Relaxed structures: Ba4In2O

In Ba4In2O, one In atom in 8 was replaced by Si, Zn or Bi. All runs used one cell of 28 atoms, in which the atoms and the lattice relaxed.

Ba4In2O (I41/amd), relaxed in PBEsol:
{"group": "I4_1/amd", "origin": 2, "cell": {"a": 5.416, "c": 30.341}, "sites": [["Ba", "8e", 0, 0.25, 0.1189], ["Ba", "8e", 0, 0.25, 0.2879], ["In", "8e", 0, 0.25, 0.7871], ["O", "4b", 0, 0.25, 0.375]]}

Ba4In2O (I41/amd), relaxed in HSE06:
{"group": "I4_1/amd", "origin": 2, "cell": {"a": 5.523, "c": 30.799}, "sites": [["Ba", "8e", 0, 0.25, 0.1304], ["Ba", "8e", 0, 0.25, 0.7885], ["In", "8e", 0, 0.25, 0.2866], ["O", "4a", 0, 0.25, 0.875]]}

Si substituting for In in Ba4In2O (I41/amd), 1 in 8, relaxed in r2SCAN (doubtful: the result may have an error that comes from the set-up or the analysis):
28
Lattice="-5.5931 5.3707 0.0965 -5.5899 -5.3674 0.1006 2.5094 2.6769 15.4961" pbc="T T T"
Ba -5.694 -2.195 0.118
Ba -2.391 0.007 0.07
Ba -5.683 2.195 0.114
Ba -8.479 2.599 2.745
Ba -2.898 2.762 2.711
In -0.064 0.006 2.85
In -5.664 -0.003 2.953
In -5.637 -2.689 5.07
Ba -2.859 -0.126 5.144
In -5.618 2.671 5.102
Ba -8.411 0.122 5.282
Ba -5.553 -0.034 7.745
Ba -2.633 2.674 7.748
Ba -5.566 5.385 7.708
O -2.822 0.033 7.827
O -8.422 -0.046 7.933
Ba -8.211 2.683 8.311
In 0.169 2.674 10.255
Ba -2.964 0.324 10.572
Ba -2.986 5.037 10.564
In -5.778 2.675 10.857
In -3.173 -2.691 12.578
Ba -5.904 -0.181 12.942
Ba -0.308 0.157 12.854
Si -3.839 2.676 13.088
Ba -6.438 2.666 15.336
O -0.431 0.07 15.519
O -0.436 5.283 15.524

Si substituting for In in Ba4In2O (I41/amd), 1 in 8, relaxed in PBEsol (doubtful: the result may have an error that comes from the set-up or the analysis):
28
Lattice="-5.4615 5.2836 0.0509 -5.4515 -5.2734 0.0678 2.554 2.6118 15.3944" pbc="T T T"
Ba -2.257 0.007 0.061
Ba -5.527 2.145 0.073
Ba -8.3 2.554 2.661
Ba -2.816 2.715 2.663
In -5.481 -0.002 2.87
In -5.482 5.282 2.891
In -5.516 -2.646 4.971
In -5.501 2.635 4.981
Ba -2.747 -0.137 5.093
Ba -8.132 0.138 5.187
Ba 0.01 0.277 7.564
Ba -3.047 2.624 7.635
Ba -5.434 -0.326 7.691
O -8.16 -0.06 7.822
O -2.699 0.036 7.756
Ba -7.813 2.633 8.171
In 0.282 2.606 10.229
Ba -2.804 4.952 10.447
Ba -2.755 0.318 10.463
In -5.553 2.611 10.752
In -2.923 -2.648 12.472
Ba -5.666 -0.201 12.814
Ba -0.184 0.128 12.771
Si -3.604 2.622 12.937
Ba -6.159 2.605 15.196
O -0.271 0.044 15.404
Ba -2.981 0.483 15.444
O -0.279 5.183 15.4

Si substituting for In in Ba4In2O (I41/amd), 1 in 8, relaxed in HSE06 (doubtful: the result may have an error that comes from the set-up or the analysis):
28
Lattice="-5.6152 5.371 0.0903 -5.6107 -5.3664 0.0951 2.5351 2.6754 15.5045" pbc="T T T"
Ba -2.382 0.009 0.089
Ba -5.688 2.18 0.099
Ba -8.516 2.593 2.715
Ba -2.902 2.764 2.697
In -0.05 0 2.879
In -5.678 -0.002 2.96
In -5.655 -2.688 5.051
In -5.642 2.673 5.076
Ba -2.866 -0.135 5.154
Ba -8.429 0.134 5.291
Ba -2.683 2.673 7.715
Ba -5.584 5.411 7.713
Ba -5.568 -0.057 7.761
O -2.834 0.043 7.828
O -8.454 -0.054 7.929
Ba -8.234 2.686 8.303
In 0.187 2.672 10.272
Ba -2.958 0.34 10.57
Ba -2.988 5.025 10.555
In -5.817 2.674 10.868
In -3.152 -2.689 12.564
Ba -0.266 0.147 12.875
Ba -5.891 -0.178 12.952
Si -3.868 2.676 13.083
Ba -6.446 2.661 15.341
O -0.426 0.087 15.521
O -0.43 5.266 15.526
Ba -3.167 0.498 15.598

Zn substituting for In in Ba4In2O (I41/amd), 1 in 8, relaxed in r2SCAN:
28
Lattice="-5.5344 5.4592 0 -5.5345 -5.4592 0 2.7672 2.7296 15.4018" pbc="T T T"
Ba -5.541 -2.877 0.189
Ba -5.528 2.877 0.189
Ba -2.767 -2.73 2.631
In -5.534 0 2.693
In 0 0 2.75
Ba -2.767 2.73 2.675
In -5.535 -2.734 4.966
Ba -2.777 -0.071 5.036
Ba -8.292 0.071 5.036
In -5.534 2.734 4.966
Ba 0 0 7.542
Ba -5.534 0 7.557
O -2.769 0.027 7.709
O -2.765 5.432 7.709
Ba -2.767 2.73 7.764
Ba -2.767 -2.73 8.012
Ba -2.762 0.189 10.423
In -5.595 2.729 10.401
In 0.06 2.73 10.401
Ba -2.772 5.27 10.423
In -2.767 -2.73 12.569
Ba -5.534 0 12.708
Ba 0 0 12.715
Zn -2.767 2.73 12.882
Ba -5.372 2.725 15.148
Ba -0.162 2.734 15.148
O -5.534 0 15.395
O 0 0 15.388

Zn substituting for In in Ba4In2O (I41/amd), 1 in 8, relaxed in PBEsol:
28
Lattice="-5.4267 5.3712 0 -5.4266 -5.3712 0 2.7133 2.6856 15.1582" pbc="T T T"
Ba -5.433 -2.891 0.177
Ba -5.421 2.891 0.177
Ba -2.713 -2.686 2.593
In -5.427 0 2.646
Ba -2.713 2.686 2.637
In 0 0 2.723
In -5.427 -2.689 4.897
In -5.427 2.689 4.897
Ba -2.725 -0.073 4.953
Ba -8.128 0.073 4.953
Ba -5.427 0 7.435
Ba 0 0 7.416
O -2.716 0.02 7.592
O -2.71 5.352 7.592
Ba -2.713 2.686 7.659
Ba -2.713 -2.686 7.901
In -5.471 2.685 10.245
In 0.044 2.686 10.245
Ba -2.706 0.185 10.269
Ba -2.721 5.186 10.269
In -2.713 -2.686 12.369
Ba -5.427 0 12.5
Ba 0 0 12.51
Zn -2.713 2.686 12.632
Ba -5.206 2.681 14.898
Ba -0.221 2.691 14.898
O -5.427 0 15.149
O 0 0 15.142

Zn substituting for In in Ba4In2O (I41/amd), 1 in 8, relaxed in HSE06:
28
Lattice="-5.5517 5.4647 0 -5.552 -5.465 0 2.776 2.7325 15.4294" pbc="T T T"
O -2.776 2.732 0.001
Ba -5.558 -2.857 0.192
Ba -5.545 2.857 0.192
Ba -2.776 -2.732 2.632
In -5.552 0 2.723
Ba -2.776 2.732 2.675
In 0 0 2.759
In -5.549 -2.735 4.959
In -5.555 2.735 4.959
Ba -2.781 -0.064 5.056
Ba -8.323 0.063 5.056
Ba -5.552 0 7.571
Ba 0 0 7.564
O -2.778 0.026 7.715
O -2.774 5.438 7.715
Ba -2.776 2.732 7.773
Ba -2.776 -2.732 7.992
Ba -2.773 0.156 10.409
In -5.606 2.732 10.423
In 0.054 2.733 10.423
Ba -2.779 5.309 10.409
In -2.776 -2.732 12.599
Ba -5.552 0 12.746
Ba 0 0 12.754
Zn -2.776 2.732 12.87
Ba -5.421 2.728 15.212
Ba -0.131 2.737 15.212
O 0 0 15.424

Bi substituting for In in Ba4In2O (I41/amd), 1 in 8, relaxed in r2SCAN:
28
Lattice="-5.5851 5.379 0 -5.583 -5.3769 0 2.7915 2.6884 15.7592" pbc="T T T"
O -2.791 -2.688 0.02
O -2.793 2.689 0.031
Ba -5.591 -2.417 0.249
Ba -5.577 2.42 0.249
Ba -2.791 -2.688 2.693
Ba -2.793 2.69 2.745
In 0 0 2.83
In -5.584 0.001 2.905
In -5.581 -2.684 5.045
In -5.587 2.686 5.045
Ba -2.784 -0.087 5.153
Ba -8.384 0.089 5.153
Ba -5.584 0.001 7.774
Ba 0 0 7.775
Ba -2.793 2.689 7.751
O -2.787 0.058 7.859
O -2.798 5.321 7.859
Ba -2.791 -2.688 8.036
In -5.875 2.69 10.511
In 0.29 2.689 10.511
Ba -2.789 0.285 10.586
Ba -2.796 5.094 10.586
In -2.791 -2.688 12.715
Ba -5.584 0.001 13.034
Ba 0 0 13.041
Bi -2.793 2.689 13.477
Ba -5.903 2.685 15.617
Ba 0.317 2.694 15.617

Bi substituting for In in Ba4In2O (I41/amd), 1 in 8, relaxed in PBEsol:
28
Lattice="-5.4706 5.3062 0 -5.4685 -5.3041 0 2.7342 2.652 15.4963" pbc="T T T"
O -2.734 -2.652 0.015
O -2.735 2.653 0.027
Ba -5.477 -2.378 0.228
Ba -5.462 2.38 0.228
Ba -2.734 -2.652 2.654
Ba -2.735 2.653 2.712
In -5.47 0.001 2.83
In 0 0 2.798
In -5.467 -2.655 4.98
In -5.472 2.657 4.98
Ba -2.746 -0.094 5.063
Ba -8.194 0.096 5.063
Ba 0 0 7.619
Ba -2.735 2.653 7.643
Ba -5.47 0.001 7.651
O -2.731 0.044 7.734
O -2.739 5.262 7.734
Ba -2.734 -2.652 7.911
Ba -2.721 0.257 10.407
In -5.715 2.653 10.352
In 0.245 2.653 10.352
Ba -2.749 5.049 10.407
In -2.734 -2.652 12.522
Ba -5.47 0.001 12.813
Ba 0 0 12.827
Bi -2.735 2.653 13.18
Ba -5.801 2.647 15.361
Ba 0.33 2.659 15.361

Bi substituting for In in Ba4In2O (I41/amd), 1 in 8, relaxed in HSE06:
28
Lattice="-5.588 5.3841 0 -5.5851 -5.3812 0 2.7925 2.6906 15.797" pbc="T T T"
O -2.793 -2.691 0.019
O -2.794 2.692 0.031
Ba -5.595 -2.409 0.226
Ba -5.578 2.412 0.226
Ba -2.793 -2.691 2.68
Ba -2.794 2.692 2.739
In -5.587 0.001 2.904
In 0 0 2.855
In -5.576 -2.69 5.039
In -5.597 2.693 5.039
Ba -2.796 -0.093 5.168
Ba -8.377 0.096 5.168
Ba -2.794 2.692 7.735
Ba -5.587 0.001 7.805
Ba 0 0 7.788
O -2.789 0.067 7.878
O -2.799 5.317 7.878
Ba -2.793 -2.691 8.044
Ba -2.785 0.283 10.603
In -5.908 2.693 10.58
In 0.32 2.692 10.58
Ba -2.803 5.101 10.603
In -2.793 -2.691 12.757
Ba -5.587 0.001 13.085
Ba 0 0 13.098
Bi -2.794 2.692 13.474
Ba -5.901 2.687 15.679
Ba 0.313 2.697 15.679
